Relaxed point defects in SrMgSi (Pnma)

Each is one defect in a periodic cell, named by the atoms that it adds and removes. Nearby atoms may have rearranged, and its site needn't be the most stable one. Unless it was free, the lattice is the bulk crystal's, which may come from another functional.

One Si vacancy (Mg16Si15Sr16, charge -2), loosely relaxed in r2SCAN:
47
Lattice="-7.8187 0 8.4756 -7.8187 0 -8.4756 -7.8187 -9.1923 0" pbc="T T T"
Mg -12.836 -5.75 -7.927
Sr -15.49 -8.048 -6.967
Sr -11.632 -3.469 -5.782
Si -13.933 -5.735 -5.169
Si -6.122 -1.184 -5.239
Mg -8.94 -1.171 -4.843
Mg -14.53 -8.08 -3.779
Mg -6.701 -3.458 -3.716
Mg -14.516 -3.439 -3.715
Si -17.365 -8.054 -3.337
Si -9.532 -3.457 -3.337
Sr -11.848 -1.137 -2.713
Sr -4.061 -1.108 -2.651
Sr -11.887 -5.805 -2.618
Sr -15.699 -5.743 -1.593
Sr -7.935 -1.166 -1.594
Sr -7.901 -5.705 -1.537
Si -21.238 -8.032 -0.918
Si -13.412 -3.438 -0.935
Si -5.601 -3.408 -0.902
Mg -18.451 -8.05 -0.531
Mg -10.62 -3.447 -0.548
Mg -10.541 -8.05 -0.444
Mg -12.845 -1.151 0.526
Mg -12.896 -5.773 0.583
Mg -5.035 -1.115 0.573
Si -17.851 -5.767 0.89
Si -10.008 -5.737 0.924
Si -2.169 -1.171 0.937
Si -10.009 -1.132 0.905
Sr -15.431 -8.03 1.48
Sr -15.505 -3.534 1.5
Sr -7.701 -3.389 1.513
Sr -11.642 -8.008 2.69
Sr -11.611 -3.439 2.676
Sr -19.474 -8.043 2.758
Si -6.146 -1.119 3.343
Si -13.952 -5.748 3.414
Mg -16.763 -5.762 3.72
Mg -8.932 -5.745 3.666
Mg -8.934 -1.12 3.693
Mg -14.533 -8.025 4.816
Si -9.518 -3.435 5.134
Si -17.385 -8.037 5.231
Sr -11.808 -5.747 5.808
Sr -7.885 -1.19 6.946
Mg -10.601 -3.436 7.935

One Si vacancy (Mg16Si15Sr16, charge -1, atomic moments summing to 0.2 μB), relaxed in r2SCAN:
47
Lattice="-7.8187 0 8.4756 -7.8187 0 -8.4756 -7.8187 -9.1923 0" pbc="T T T"
Mg -12.834 -5.745 -7.923
Sr -15.506 -8.045 -6.969
Sr -11.624 -3.474 -5.776
Si -13.94 -5.728 -5.198
Si -6.124 -1.181 -5.248
Mg -8.927 -1.159 -4.833
Mg -14.533 -8.071 -3.793
Mg -14.516 -3.441 -3.718
Mg -6.703 -3.441 -3.731
Si -17.365 -8.047 -3.334
Si -9.521 -3.457 -3.335
Sr -11.824 -1.147 -2.702
Sr -11.863 -5.786 -2.644
Sr -4.058 -1.103 -2.644
Sr -15.726 -5.737 -1.621
Sr -7.955 -1.165 -1.6
Sr -7.905 -5.703 -1.55
Si -13.428 -3.459 -0.953
Si -21.241 -8.039 -0.932
Si -5.592 -3.411 -0.902
Mg -18.445 -8.052 -0.524
Mg -10.624 -3.446 -0.548
Mg -10.522 -8.038 -0.449
Mg -12.85 -1.161 0.533
Mg -12.843 -5.742 0.607
Mg -5.023 -1.15 0.616
Si -17.839 -5.767 0.902
Si -10.013 -5.732 0.933
Si -2.188 -1.158 0.925
Si -10.016 -1.139 0.909
Sr -15.468 -8.044 1.51
Sr -15.528 -3.525 1.512
Sr -7.711 -3.404 1.528
Sr -19.472 -8.047 2.749
Sr -11.603 -8.023 2.707
Sr -11.604 -3.417 2.697
Si -6.139 -1.125 3.342
Si -13.952 -5.75 3.385
Mg -16.766 -5.767 3.712
Mg -8.933 -5.745 3.663
Mg -8.95 -1.136 3.704
Mg -14.528 -8.027 4.814
Si -9.524 -3.438 5.143
Si -17.382 -8.039 5.229
Sr -11.813 -5.754 5.809
Sr -7.904 -1.179 6.935
Mg -10.604 -3.442 7.927

One interstitial Si atom (Mg16Si17Sr16, charge +2), loosely relaxed in r2SCAN:
49
Lattice="-7.8187 0 8.4756 -7.8187 0 -8.4756 -7.8187 -9.1923 0" pbc="T T T"
Mg -12.918 -5.713 -7.933
Sr -15.504 -8.053 -6.865
Sr -11.693 -3.459 -5.778
Si -14 -5.771 -5.209
Si -6.176 -1.121 -5.199
Mg -8.952 -1.093 -4.709
Mg -14.517 -3.575 -3.758
Mg -14.565 -8.037 -3.691
Mg -6.681 -3.303 -3.746
Si -9.559 -3.431 -3.382
Si -17.346 -8.047 -3.226
Sr -11.861 -1.214 -2.653
Sr -11.843 -5.938 -2.587
Sr -3.998 -0.962 -2.567
Sr -7.775 -5.5 -1.749
Sr -15.845 -5.715 -1.525
Sr -8.018 -1.165 -1.515
Mg -9.397 -8.036 -1.114
Si -21.396 -8.037 -0.95
Si -13.778 -8.044 -0.89
Si -13.484 -3.535 -0.889
Si -5.66 -3.362 -0.88
Mg -18.46 -8.046 -0.57
Mg -10.713 -3.525 -0.606
Si -11.606 -8.035 0.026
Mg -12.917 -1.166 0.53
Si -2.358 -0.851 0.649
Si -10.152 -6.05 0.681
Mg -13.081 -5.771 0.678
Mg -5.26 -1.116 0.683
Si -17.94 -5.673 0.894
Si -10.127 -1.22 0.873
Sr -7.798 -3.513 1.556
Sr -15.616 -3.395 1.569
Sr -15.676 -8.055 1.678
Sr -19.523 -8.036 2.614
Sr -11.701 -3.427 2.675
Sr -11.684 -8.031 2.996
Si -13.988 -5.7 3.375
Si -6.168 -1.191 3.369
Mg -16.849 -5.682 3.608
Mg -9.023 -1.234 3.618
Mg -8.975 -5.807 3.747
Si -17.34 -8.053 4.807
Mg -14.583 -8.038 4.807
Si -9.569 -3.469 5.096
Sr -11.861 -5.697 5.822
Sr -7.768 -1.383 6.729
Mg -10.712 -3.374 7.876

One interstitial Si atom (Mg16Si17Sr16, charge -2), loosely relaxed in r2SCAN:
49
Lattice="-7.8187 0 8.4756 -7.8187 0 -8.4756 -7.8187 -9.1923 0" pbc="T T T"
Mg -12.883 -5.733 -7.888
Sr -15.548 -8.077 -6.935
Sr -11.722 -3.43 -5.584
Si -13.98 -5.75 -5.265
Si -6.127 -1.046 -4.993
Mg -8.885 -1.023 -4.678
Mg -14.704 -3.398 -4.014
Mg -14.533 -7.945 -3.633
Mg -6.63 -3.417 -3.57
Si -17.317 -7.924 -3.291
Si -9.385 -3.416 -3.323
Sr -11.76 -0.879 -2.864
Sr -11.784 -5.851 -2.683
Sr -4.012 -1.148 -2.636
Si -13.119 -3.263 -2.056
Sr -7.916 -5.746 -1.554
Sr -15.649 -5.491 -1.487
Sr -7.922 -1.092 -1.543
Si -21.264 -8.052 -0.898
Si -13.453 -7.984 -0.9
Si -5.6 -3.427 -0.888
Mg -10.798 -3.373 -0.652
Mg -10.624 -8.078 -0.506
Mg -18.451 -7.98 -0.502
Si -13.772 -3.522 0.092
Mg -12.875 -1.108 0.571
Mg -5.072 -1.112 0.584
Mg -12.901 -5.829 0.743
Si -10.08 -5.731 0.877
Si -10.081 -1.118 0.891
Si -17.91 -5.731 0.989
Si -2.282 -1.117 0.98
Sr -7.808 -3.435 1.411
Sr -15.564 -7.97 1.511
Sr -15.83 -3.424 1.973
Sr -19.496 -8.03 2.704
Sr -11.647 -8.023 2.711
Sr -11.732 -3.419 2.663
Si -6.205 -1.069 3.157
Si -13.976 -5.806 3.502
Mg -8.948 -5.716 3.67
Mg -8.977 -1.128 3.66
Mg -16.755 -5.826 3.787
Mg -14.585 -8.085 4.82
Si -9.587 -3.421 5.117
Si -17.364 -8.095 5.209
Sr -11.831 -5.712 5.826
Sr -7.818 -1.349 6.991
Mg -10.645 -3.433 8.057

One interstitial Si atom (Mg16Si17Sr16, charge +1, atomic moments summing to 0.3 μB), relaxed in r2SCAN:
49
Lattice="-7.8187 0 8.4756 -7.8187 0 -8.4756 -7.8187 -9.1923 0" pbc="T T T"
Mg -12.917 -5.706 -7.93
Sr -15.503 -8.054 -6.905
Sr -11.677 -3.435 -5.792
Si -13.999 -5.765 -5.2
Si -6.159 -1.127 -5.192
Mg -8.949 -1.106 -4.74
Mg -14.519 -3.56 -3.752
Mg -14.579 -8.037 -3.707
Mg -6.685 -3.322 -3.739
Si -9.559 -3.426 -3.389
Si -17.357 -8.049 -3.254
Sr -11.863 -1.206 -2.653
Sr -11.845 -5.933 -2.569
Sr -4.019 -0.951 -2.561
Sr -7.79 -5.525 -1.715
Sr -15.839 -5.714 -1.533
Sr -8.019 -1.168 -1.524
Mg -9.438 -8.049 -1.093
Si -21.344 -8.037 -0.939
Si -13.813 -8.038 -0.888
Si -13.469 -3.521 -0.888
Si -5.658 -3.366 -0.893
Mg -18.461 -8.047 -0.568
Mg -10.684 -3.52 -0.595
Si -11.637 -8.027 0.01
Mg -12.906 -1.166 0.542
Si -10.15 -6.005 0.661
Mg -13.066 -5.761 0.671
Mg -5.245 -1.13 0.675
Si -2.369 -0.898 0.68
Si -17.943 -5.684 0.889
Si -10.118 -1.219 0.893
Sr -7.797 -3.503 1.548
Sr -15.604 -3.405 1.559
Sr -15.682 -8.058 1.686
Sr -19.53 -8.026 2.617
Sr -11.703 -3.432 2.683
Sr -11.682 -8.051 2.957
Si -13.984 -5.708 3.361
Si -6.169 -1.192 3.375
Mg -16.839 -5.677 3.614
Mg -9.026 -1.23 3.634
Mg -8.983 -5.805 3.729
Si -17.334 -8.048 4.813
Mg -14.577 -8.045 4.814
Si -9.573 -3.472 5.1
Sr -11.867 -5.708 5.819
Sr -7.783 -1.365 6.777
Mg -10.698 -3.375 7.88

One interstitial Si atom (Mg16Si17Sr16, charge -1, atomic moments summing to 0.3 μB), loosely relaxed in r2SCAN:
49
Lattice="-7.8187 0 8.4756 -7.8187 0 -8.4756 -7.8187 -9.1923 0" pbc="T T T"
Mg -12.881 -5.731 -7.89
Sr -15.549 -8.068 -6.931
Sr -11.724 -3.425 -5.597
Si -13.976 -5.758 -5.267
Si -6.141 -1.072 -5.006
Mg -8.895 -1.038 -4.689
Mg -14.726 -3.431 -4.033
Mg -14.538 -7.955 -3.646
Mg -6.64 -3.416 -3.564
Si -17.302 -7.922 -3.291
Si -9.446 -3.418 -3.306
Sr -11.743 -0.817 -2.87
Sr -11.821 -5.846 -2.651
Sr -4.018 -1.145 -2.639
Si -13.129 -3.197 -2.079
Sr -7.934 -5.744 -1.546
Sr -15.652 -5.519 -1.491
Sr -7.925 -1.083 -1.536
Si -21.268 -8.052 -0.897
Si -13.454 -8.001 -0.896
Si -5.608 -3.431 -0.892
Mg -10.76 -3.346 -0.613
Mg -10.626 -8.076 -0.503
Mg -18.444 -7.973 -0.49
Si -13.654 -3.567 0.05
Mg -12.844 -1.105 0.574
Mg -5.069 -1.119 0.585
Mg -12.903 -5.895 0.764
Si -10.092 -5.734 0.893
Si -10.071 -1.108 0.901
Si -17.897 -5.725 0.984
Si -2.259 -1.132 0.98
Sr -7.807 -3.43 1.404
Sr -15.576 -7.989 1.527
Sr -15.804 -3.434 1.934
Sr -19.497 -8.023 2.71
Sr -11.627 -8.031 2.714
Sr -11.708 -3.424 2.682
Si -6.211 -1.081 3.177
Si -13.978 -5.795 3.483
Mg -8.95 -5.717 3.671
Mg -8.988 -1.132 3.665
Mg -16.789 -5.824 3.779
Mg -14.589 -8.068 4.812
Si -9.581 -3.421 5.138
Si -17.378 -8.083 5.209
Sr -11.832 -5.709 5.832
Sr -7.857 -1.281 6.964
Mg -10.652 -3.435 8.046

One interstitial Sr atom (Mg16Si16Sr17, charge +2), relaxed in r2SCAN:
49
Lattice="-7.8187 0 8.4756 -7.8187 0 -8.4756 -7.8187 -9.1923 0" pbc="T T T"
Mg -12.848 -5.785 -7.936
Sr -15.502 -8.061 -6.984
Sr -11.685 -3.448 -5.931
Si -13.944 -5.778 -5.207
Si -6.084 -1.221 -5.16
Mg -9.056 -1.148 -4.948
Mg -7.353 -3.446 -4.127
Mg -14.521 -8.068 -3.785
Mg -14.484 -3.453 -3.753
Si -17.289 -8.119 -3.442
Si -9.755 -3.467 -3.446
Sr -11.859 -5.78 -2.776
Sr -11.859 -1.16 -2.77
Sr -3.854 -0.758 -2.558
Sr -15.703 -5.783 -1.665
Sr -7.84 -5.723 -1.672
Sr -7.849 -1.176 -1.669
Si -13.381 -3.456 -0.992
Si -21.233 -8.081 -0.937
Si -13.399 -8.012 -0.935
Mg -10.532 -3.469 -0.775
Si -5.569 -3.442 -0.78
Mg -18.324 -8.189 -0.533
Mg -10.494 -7.936 -0.542
Mg -12.838 -5.748 0.437
Mg -12.85 -1.157 0.437
Mg -5.031 -1.112 0.546
Si -17.834 -5.796 0.8
Si -9.957 -5.736 0.804
Si -9.953 -1.191 0.796
Si -2.192 -1.134 0.805
Sr -15.53 -3.473 1.293
Sr -15.506 -8.068 1.49
Sr -7.673 -3.461 1.518
Sr -11.463 -3.451 2.198
Sr -19.457 -8.096 2.594
Sr -11.63 -7.998 2.594
Si -13.901 -5.681 3.3
Si -6.129 -1.132 3.284
Mg -16.874 -5.78 3.531
Mg -8.948 -5.776 3.585
Mg -8.947 -1.153 3.603
Mg -14.517 -8.039 4.701
Sr -12.443 -3.468 4.936
Si -17.292 -8.001 5.038
Si -9.476 -3.467 5.066
Sr -11.651 -6.182 5.91
Sr -7.892 -1.122 6.819
Mg -10.597 -3.467 7.854

One interstitial Mg atom (Mg17Si16Sr16, charge +2), loosely relaxed in r2SCAN:
49
Lattice="-7.8187 0 8.4756 -7.8187 0 -8.4756 -7.8187 -9.1923 0" pbc="T T T"
Mg -12.869 -5.725 -7.903
Sr -15.526 -8.052 -6.906
Sr -11.708 -3.433 -5.797
Si -13.96 -5.785 -5.063
Si -6.131 -1.145 -5.149
Mg -9.012 -1.156 -4.866
Mg -14.545 -8.054 -3.694
Mg -6.726 -3.422 -3.688
Mg -14.537 -3.468 -3.639
Si -17.41 -8.068 -3.337
Si -9.586 -3.427 -3.321
Sr -4.031 -1.159 -2.795
Sr -11.882 -1.158 -2.683
Sr -11.869 -5.765 -2.623
Sr -8.036 -1.136 -1.818
Sr -15.758 -5.755 -1.55
Sr -7.936 -5.721 -1.554
Si -21.237 -8.034 -0.872
Si -13.419 -3.445 -0.875
Si -5.727 -3.316 -0.755
Si -13.551 -8.158 -0.737
Mg -10.55 -8.063 -0.561
Mg -18.414 -8.06 -0.543
Mg -10.596 -3.445 -0.549
Mg -4.513 -1.142 0.347
Mg -12.874 -5.751 0.58
Mg -12.892 -1.145 0.55
Si -10.094 -5.8 0.883
Si -17.915 -5.694 0.886
Si -9.832 -1.157 0.909
Si -2.032 -1.157 0.916
Mg -7.047 -1.146 0.954
Sr -15.523 -3.458 1.565
Sr -15.702 -7.67 1.73
Sr -7.874 -3.835 1.718
Sr -19.462 -8.017 2.682
Sr -11.71 -8.043 2.673
Sr -11.639 -3.457 2.68
Si -13.966 -5.695 3.412
Si -6.141 -1.145 3.423
Mg -8.938 -1.16 3.665
Mg -9.033 -5.858 3.79
Mg -16.857 -5.638 3.795
Mg -14.538 -8.007 4.834
Si -17.365 -8.03 5.139
Si -9.542 -3.471 5.142
Sr -11.862 -5.745 5.844
Sr -7.913 -1.141 6.879
Mg -10.558 -3.438 7.914

Si in place of one Sr atom (Mg16Si17Sr15, charge +2), loosely relaxed in r2SCAN:
48
Lattice="-7.8187 0 8.4756 -7.8187 0 -8.4756 -7.8187 -9.1923 0" pbc="T T T"
Mg -12.766 -5.687 -7.924
Si -14.359 -8.07 -6.788
Sr -11.614 -3.391 -5.781
Si -6.173 -0.916 -5.452
Si -13.969 -6.007 -5.413
Mg -8.979 -0.966 -4.994
Mg -14.571 -8.049 -3.745
Mg -6.818 -3.601 -3.611
Mg -14.637 -3.262 -3.57
Si -9.531 -3.425 -3.353
Si -17.426 -8.058 -3.302
Sr -11.837 -5.779 -2.686
Sr -11.841 -1.175 -2.703
Sr -4.004 -1.136 -2.683
Sr -15.798 -5.737 -1.624
Sr -7.976 -1.155 -1.594
Sr -7.974 -5.845 -1.314
Si -13.476 -8.045 -0.968
Si -13.489 -3.424 -0.981
Si -5.638 -3.445 -0.958
Si -21.278 -8.044 -0.596
Mg -10.624 -3.454 -0.576
Mg -18.332 -8.051 -0.534
Mg -10.612 -8.042 -0.484
Mg -12.903 -5.729 0.503
Mg -12.758 -1.199 0.535
Mg -5.079 -1.16 0.507
Si -17.846 -5.74 0.906
Si -10.175 -5.691 0.893
Si -10.016 -1.157 0.909
Si -2.361 -1.207 0.917
Sr -15.521 -8.049 1.516
Sr -15.594 -3.484 1.544
Sr -7.786 -3.427 1.591
Sr -11.663 -8.045 2.631
Sr -19.216 -8.035 2.681
Sr -11.605 -3.489 2.67
Si -13.968 -5.745 3.315
Si -6.143 -1.14 3.327
Mg -8.973 -5.978 3.458
Mg -16.744 -5.748 3.772
Mg -8.926 -1.157 3.786
Mg -14.631 -8.033 4.739
Si -9.536 -3.479 5.107
Si -17.324 -8.048 5.247
Sr -11.838 -5.725 5.78
Sr -7.977 -1.005 7.185
Mg -10.625 -3.449 7.908

Si in place of one Sr atom (Mg16Si17Sr15, charge -2), loosely relaxed in r2SCAN:
48
Lattice="-7.8187 0 8.4756 -7.8187 0 -8.4756 -7.8187 -9.1923 0" pbc="T T T"
Mg -12.852 -5.749 -7.933
Si -7.736 -0.17 -6.916
Sr -11.62 -3.473 -5.775
Si -6.169 -1.252 -5.174
Si -13.884 -5.638 -5.15
Mg -9.009 -1.138 -4.732
Mg -14.858 -8.042 -4.437
Mg -14.512 -3.388 -3.666
Mg -6.736 -3.503 -3.643
Si -17.368 -8.019 -3.309
Si -9.506 -3.447 -3.279
Sr -11.836 -1.11 -2.652
Sr -4.097 -1.079 -2.714
Sr -11.855 -5.792 -2.646
Sr -15.659 -5.822 -1.711
Sr -7.858 -1.03 -1.604
Sr -7.901 -5.847 -1.368
Si -21.104 -7.968 -1.064
Si -13.443 -3.431 -0.946
Si -5.573 -3.404 -0.888
Si -13.353 -8.04 -0.74
Mg -18.397 -8 -0.576
Mg -10.621 -3.418 -0.563
Mg -10.553 -8.038 -0.475
Mg -13.054 -1.057 0.508
Mg -12.856 -5.709 0.587
Mg -5.037 -1.123 0.627
Si -17.822 -5.751 0.927
Si -10.106 -5.659 0.89
Si -10.031 -1.107 0.893
Si -2.19 -1.199 0.96
Sr -15.524 -3.493 1.513
Sr -15.522 -8.021 1.581
Sr -7.72 -3.384 1.556
Sr -19.457 -8.004 2.648
Sr -11.609 -3.403 2.649
Sr -11.527 -8.026 2.652
Si -13.933 -5.728 3.323
Si -6.102 -1.128 3.35
Mg -8.908 -5.826 3.46
Mg -8.92 -1.137 3.746
Mg -16.718 -5.736 3.75
Mg -14.453 -8.01 4.799
Si -9.525 -3.446 5.117
Si -17.341 -8.035 5.183
Sr -11.794 -5.717 5.733
Sr -7.907 -1.043 7.024
Mg -10.561 -3.456 7.891

Si in place of one Sr atom (Mg16Si17Sr15, charge -4), loosely relaxed in r2SCAN:
48
Lattice="-7.8187 0 8.4756 -7.8187 0 -8.4756 -7.8187 -9.1923 0" pbc="T T T"
Mg -12.814 -5.769 -7.879
Si -16.032 -9.019 -7.423
Sr -11.599 -3.502 -5.733
Si -13.874 -5.651 -5.127
Si -6.025 -1.29 -4.958
Mg -15.005 -8.076 -4.936
Mg -8.952 -1.117 -4.891
Mg -14.499 -3.414 -3.674
Mg -6.692 -3.536 -3.57
Si -17.374 -8.01 -3.393
Si -9.496 -3.428 -3.258
Sr -11.812 -5.816 -2.563
Sr -11.812 -1.105 -2.584
Sr -3.983 -1.108 -2.542
Sr -15.595 -5.89 -1.779
Sr -7.767 -0.954 -1.741
Sr -7.893 -6.021 -1.208
Si -21.046 -7.985 -0.999
Si -5.575 -3.468 -0.853
Si -13.457 -3.415 -0.892
Mg -18.342 -8.009 -0.556
Si -13.29 -8.021 -0.646
Mg -10.6 -3.374 -0.549
Mg -10.368 -8.036 -0.4
Mg -12.877 -5.663 0.639
Mg -5.061 -1.149 0.657
Mg -13.388 -0.985 0.654
Si -17.778 -5.78 0.949
Si -10.151 -5.573 0.922
Si -2.327 -1.335 0.946
Si -9.934 -1.087 0.871
Sr -15.57 -3.378 1.546
Sr -7.705 -3.374 1.523
Sr -15.5 -8.029 1.577
Sr -11.542 -8.045 2.599
Sr -11.64 -3.312 2.645
Sr -19.413 -8.067 2.682
Si -13.927 -5.722 3.348
Si -6.084 -1.145 3.396
Mg -8.979 -5.743 3.48
Mg -8.907 -1.151 3.704
Mg -16.684 -5.725 3.794
Mg -14.448 -8.008 4.808
Si -9.521 -3.474 5.108
Si -17.307 -8.035 5.158
Sr -11.804 -5.747 5.746
Sr -7.929 -1.102 6.906
Mg -10.559 -3.543 7.906

Si in place of one Sr atom (Mg16Si17Sr15, charge +1, atomic moments summing to 0.4 μB), loosely relaxed in r2SCAN:
48
Lattice="-7.8187 0 8.4756 -7.8187 0 -8.4756 -7.8187 -9.1923 0" pbc="T T T"
Mg -12.778 -5.701 -7.91
Si -14.552 -8.063 -6.801
Sr -11.604 -3.4 -5.774
Si -6.124 -0.967 -5.389
Si -13.936 -5.915 -5.333
Mg -8.924 -0.931 -5.03
Mg -14.57 -8.039 -3.775
Mg -6.807 -3.572 -3.628
Mg -14.621 -3.317 -3.605
Si -17.417 -8.055 -3.321
Si -9.525 -3.432 -3.347
Sr -11.838 -5.777 -2.676
Sr -11.835 -1.171 -2.699
Sr -4.016 -1.135 -2.682
Sr -15.797 -5.744 -1.628
Sr -7.973 -1.142 -1.61
Sr -7.966 -5.847 -1.325
Si -13.48 -8.045 -0.952
Si -13.486 -3.425 -0.973
Si -5.644 -3.453 -0.949
Si -21.251 -8.044 -0.658
Mg -10.626 -3.449 -0.574
Mg -18.37 -8.052 -0.528
Mg -10.614 -8.049 -0.486
Mg -12.903 -5.731 0.515
Mg -12.77 -1.184 0.542
Mg -5.08 -1.162 0.516
Si -17.842 -5.745 0.91
Si -10.166 -5.694 0.885
Si -10.013 -1.159 0.904
Si -2.355 -1.209 0.907
Sr -15.535 -8.054 1.527
Sr -15.592 -3.491 1.548
Sr -7.781 -3.418 1.583
Sr -11.657 -8.043 2.63
Sr -19.278 -8.035 2.691
Sr -11.599 -3.478 2.673
Si -13.961 -5.746 3.32
Si -6.14 -1.141 3.335
Mg -8.922 -5.999 3.431
Mg -16.743 -5.755 3.773
Mg -8.928 -1.154 3.788
Mg -14.612 -8.033 4.76
Si -9.542 -3.472 5.118
Si -17.33 -8.049 5.239
Sr -11.83 -5.731 5.777
Sr -7.963 -1.016 7.16
Mg -10.631 -3.456 7.913

Sr in place of one Si atom (Mg16Si15Sr17, charge +2, atomic moments summing to 0.5 μB), loosely relaxed in r2SCAN:
48
Lattice="-7.8187 0 8.4756 -7.8187 0 -8.4756 -7.8187 -9.1923 0" pbc="T T T"
Mg -12.84 -5.728 -7.91
Sr -15.469 -8.04 -7.035
Sr -11.587 -3.538 -5.711
Si -13.958 -5.728 -5.228
Si -6.153 -1.16 -5.24
Mg -8.936 -1.126 -4.845
Mg -14.658 -8.042 -3.998
Mg -14.5 -3.471 -3.726
Mg -6.691 -3.396 -3.733
Si -17.303 -8.04 -3.288
Si -9.51 -3.434 -3.349
Sr -3.888 -1.313 -2.773
Sr -11.739 -5.614 -2.72
Sr -11.842 -1.13 -2.705
Sr -7.856 -5.663 -1.578
Sr -15.857 -5.63 -1.592
Sr -8.098 -1.269 -1.577
Sr -13.499 -8.156 -1.034
Si -21.22 -8.034 -0.951
Si -13.429 -3.455 -0.988
Si -5.619 -3.377 -0.926
Mg -10.228 -8.046 -0.597
Mg -18.392 -8.054 -0.516
Mg -10.671 -3.422 -0.507
Mg -12.842 -1.153 0.533
Mg -12.899 -5.517 0.746
Mg -5.028 -1.434 0.824
Si -10.077 -5.754 0.865
Si -17.876 -5.748 0.936
Si -2.256 -1.143 0.881
Si -10.069 -1.161 0.955
Sr -15.55 -3.475 1.533
Sr -7.741 -3.419 1.535
Sr -15.666 -8.04 1.71
Sr -19.496 -8.039 2.735
Sr -11.615 -8.018 2.67
Sr -11.602 -3.385 2.737
Si -13.936 -5.71 3.403
Si -6.135 -1.139 3.369
Mg -8.937 -5.772 3.64
Mg -16.739 -5.713 3.72
Mg -8.917 -1.181 3.7
Mg -14.46 -8.021 4.845
Si -9.495 -3.461 5.125
Si -17.348 -8.043 5.156
Sr -11.822 -5.748 5.809
Sr -7.861 -1.196 6.902
Mg -10.646 -3.47 7.985

Sr in place of one Si atom (Mg16Si15Sr17, charge +4), loosely relaxed in r2SCAN:
48
Lattice="-7.8187 0 8.4756 -7.8187 0 -8.4756 -7.8187 -9.1923 0" pbc="T T T"
Mg -12.808 -5.771 -7.915
Sr -15.462 -8.048 -7.058
Sr -11.585 -3.528 -5.742
Si -13.936 -5.763 -5.157
Si -6.145 -1.143 -5.184
Mg -8.943 -1.127 -4.835
Mg -14.749 -8.054 -4.051
Mg -6.693 -3.406 -3.753
Mg -14.492 -3.482 -3.724
Si -9.488 -3.424 -3.374
Si -17.303 -8.044 -3.262
Sr -11.654 -5.54 -2.757
Sr -3.85 -1.382 -2.756
Sr -11.832 -1.133 -2.72
Sr -7.84 -5.671 -1.599
Sr -15.922 -5.566 -1.613
Sr -8.073 -1.323 -1.587
Sr -13.363 -8.025 -1.188
Si -21.22 -8.053 -0.963
Si -13.425 -3.5 -1.009
Si -5.603 -3.413 -0.895
Mg -10.143 -8.057 -0.634
Mg -18.424 -8.052 -0.517
Mg -10.646 -3.417 -0.509
Mg -12.802 -1.149 0.53
Si -10.079 -5.772 0.83
Mg -12.827 -5.461 0.769
Mg -5.015 -1.421 0.787
Si -2.257 -1.131 0.848
Si -17.842 -5.759 0.934
Si -10.032 -1.161 0.941
Sr -15.555 -3.452 1.534
Sr -7.726 -3.464 1.564
Sr -15.74 -8.052 1.782
Sr -11.607 -8.033 2.658
Sr -11.571 -3.367 2.748
Sr -19.476 -8.048 2.758
Si -6.126 -1.143 3.332
Si -13.934 -5.724 3.355
Mg -8.95 -5.782 3.646
Mg -16.735 -5.706 3.696
Mg -8.915 -1.203 3.697
Mg -14.439 -8.038 4.833
Si -9.479 -3.472 5.102
Si -17.343 -8.055 5.151
Sr -11.84 -5.748 5.788
Sr -7.848 -1.205 6.88
Mg -10.649 -3.484 7.992

Sr in place of one Si atom (Mg16Si15Sr17, charge -2), loosely relaxed in r2SCAN:
48
Lattice="-7.8187 0 8.4756 -7.8187 0 -8.4756 -7.8187 -9.1923 0" pbc="T T T"
Mg -12.833 -5.748 -7.912
Sr -15.525 -8.045 -7.132
Sr -11.608 -3.485 -5.77
Si -13.915 -5.74 -5.261
Si -6.09 -1.223 -5.345
Mg -8.887 -1.149 -4.883
Mg -14.533 -8.124 -4.072
Mg -6.66 -3.45 -3.76
Mg -14.461 -3.46 -3.708
Si -9.506 -3.464 -3.396
Si -17.21 -8.049 -3.293
Sr -11.791 -5.777 -2.728
Sr -11.797 -1.155 -2.69
Sr -4.031 -1.098 -2.68
Sr -15.953 -5.454 -1.602
Sr -8.062 -1.412 -1.6
Sr -7.881 -5.698 -1.547
Sr -14.262 -7.96 -1.059
Si -13.399 -3.493 -0.97
Si -21.152 -8.066 -0.946
Si -5.599 -3.439 -0.863
Mg -18.284 -8.057 -0.521
Mg -10.695 -8 -0.493
Mg -10.654 -3.472 -0.477
Mg -12.831 -1.197 0.515
Mg -12.795 -5.669 0.689
Mg -5.089 -1.194 0.722
Si -17.842 -5.75 0.937
Si -10.004 -1.146 0.942
Si -2.19 -1.137 0.905
Si -9.965 -5.722 0.976
Sr -15.492 -3.519 1.499
Sr -7.686 -3.374 1.546
Sr -15.535 -8.067 1.772
Sr -11.605 -8.034 2.713
Sr -11.579 -3.407 2.744
Sr -19.457 -8.059 2.764
Si -13.889 -5.721 3.397
Si -6.105 -1.183 3.453
Mg -8.881 -5.77 3.623
Mg -16.712 -5.731 3.708
Mg -8.915 -1.135 3.731
Mg -14.445 -8.023 4.854
Si -17.253 -8.021 5.141
Si -9.518 -3.408 5.147
Sr -11.829 -5.74 5.822
Sr -7.87 -1.175 6.905
Mg -10.682 -3.407 7.99
